Relaxed crystal structures

Zn2SiS4 (Pnma), relaxed in HSE06+D3:
{"group": "Pnma", "cell": {"a": 12.356, "b": 7.635, "c": 6.104}, "sites": [["Zn", "8d", 0.33, 0.0224, 0.3562], ["Si", "4c", 0.0822, 0.25, 0.1498], ["S", "8d", 0.1521, 0.0072, 0.2449], ["S", "4c", 0.9253, 0.25, 0.2966], ["S", "4c", 0.0829, 0.25, 0.8019]]}

Cu3BS3 (Pnma), relaxed in r2SCAN+rVV10:
{"group": "Pnma", "cell": {"a": 7.383, "b": 9.589, "c": 6.122}, "sites": [["Cu", "8d", 0.11, 0.0482, 0.6513], ["Cu", "4c", 0.3142, 0.25, 0.4975], ["B", "4c", 0.1103, 0.25, 0.1352], ["S", "8d", 0.1535, 0.0836, 0.2803], ["S", "4c", 0.0808, 0.25, 0.8388]]}

KCu2BS3 (Pnma), relaxed in HSE06+D3:
{"group": "Pnma", "cell": {"a": 7.446, "b": 9.046, "c": 7.502}, "sites": [["Cu", "8d", 0.0191, 0.012, 0.8184], ["K", "4c", 0.8354, 0.25, 0.4784], ["B", "4c", 0.2728, 0.25, 0.4458], ["S", "8d", 0.1995, 0.0716, 0.3647], ["S", "4c", 0.945, 0.25, 0.8843]]}

ZnGa2S4 (Pnma), relaxed in HSE06+D3:
{"group": "Pnma", "cell": {"a": 6.184, "b": 7.291, "c": 12.872}, "sites": [["Ga", "8d", 0.1591, 0.979, 0.0902], ["Zn", "4c", 0.6733, 0.25, 0.1542], ["S", "8d", 0.7878, 0.9795, 0.0843], ["S", "4c", 0.2877, 0.25, 0.1683], ["S", "4c", 0.3178, 0.75, 0.171]]}

ZnGa2SeS3 (Pnma), relaxed in HSE06+D3:
{"group": "Pnma", "cell": {"a": 6.292, "b": 7.42, "c": 12.783}, "sites": [["Ga", "8d", 0.1726, 0.9851, 0.0846], ["Zn", "4c", 0.6899, 0.25, 0.1588], ["S", "8d", 0.8084, 0.9816, 0.0933], ["S", "4c", 0.3072, 0.25, 0.1618], ["Se", "4c", 0.3566, 0.75, 0.1631]]}

ZnAl2SeS3 (Pnma), relaxed in r2SCAN+rVV10:
{"group": "Pnma", "cell": {"a": 6.329, "b": 7.438, "c": 12.889}, "sites": [["Al", "8d", 0.1669, 0.9863, 0.0833], ["Zn", "4c", 0.6817, 0.25, 0.1594], ["S", "8d", 0.808, 0.9866, 0.0917], ["S", "4c", 0.2993, 0.25, 0.1608], ["Se", "4c", 0.3431, 0.75, 0.1613]]}

BeAl2SeS3 (Pnma), relaxed in HSE06+D3:
{"group": "Pnma", "cell": {"a": 6.024, "b": 7.321, "c": 12.202}, "sites": [["Al", "8d", 0.1838, 0.9874, 0.0845], ["Be", "4c", 0.7052, 0.25, 0.1664], ["S", "8d", 0.8112, 0.0063, 0.1004], ["S", "4c", 0.335, 0.25, 0.1655], ["Se", "4c", 0.3704, 0.75, 0.1636]]}

Zn2GaS3I (Pnma), relaxed in HSE06+D3:
{"group": "Pnma", "cell": {"a": 6.297, "b": 8.024, "c": 12.595}, "sites": [["Zn", "8d", 0.1886, 1.0079, 0.0778], ["Ga", "4c", 0.718, 0.25, 0.1625], ["S", "8d", 0.8233, 0.0012, 0.107], ["S", "4c", 0.3396, 0.25, 0.1582], ["I", "4c", 0.3789, 0.75, 0.1534]]}

CdAl2SeS3 (Pnma), relaxed in HSE06+D3:
{"group": "Pnma", "cell": {"a": 6.434, "b": 7.417, "c": 13.362}, "sites": [["Al", "8d", 0.143, 0.983, 0.0864], ["Cd", "4c", 0.6447, 0.25, 0.1483], ["S", "8d", 0.7928, 0.9708, 0.0777], ["S", "4c", 0.2484, 0.25, 0.1631], ["Se", "4c", 0.311, 0.75, 0.1686]]}

Li2InBS3 (Pnma), relaxed in r2SCAN+rVV10:
{"group": "Pnma", "cell": {"a": 7.341, "b": 9.484, "c": 7.642}, "sites": [["Li", "8d", 0.0574, 0.0122, 0.7192], ["In", "4c", 0.7625, 0.25, 0.4634], ["B", "4c", 0.2928, 0.25, 0.5171], ["S", "8d", 0.2166, 0.081, 0.4305], ["S", "4c", 0.9576, 0.25, 0.8026]]}

MgGa2SeS3 (Pnma), relaxed in HSE06+D3:
{"group": "Pnma", "cell": {"a": 6.671, "b": 7.502, "c": 12.104}, "sites": [["Ga", "8d", 0.1752, 1.0013, 0.0772], ["Mg", "4c", 0.6759, 0.25, 0.1286], ["S", "8d", 0.8435, 0.9659, 0.1112], ["S", "4c", 0.3055, 0.25, 0.1649], ["Se", "4c", 0.388, 0.75, 0.1069]]}
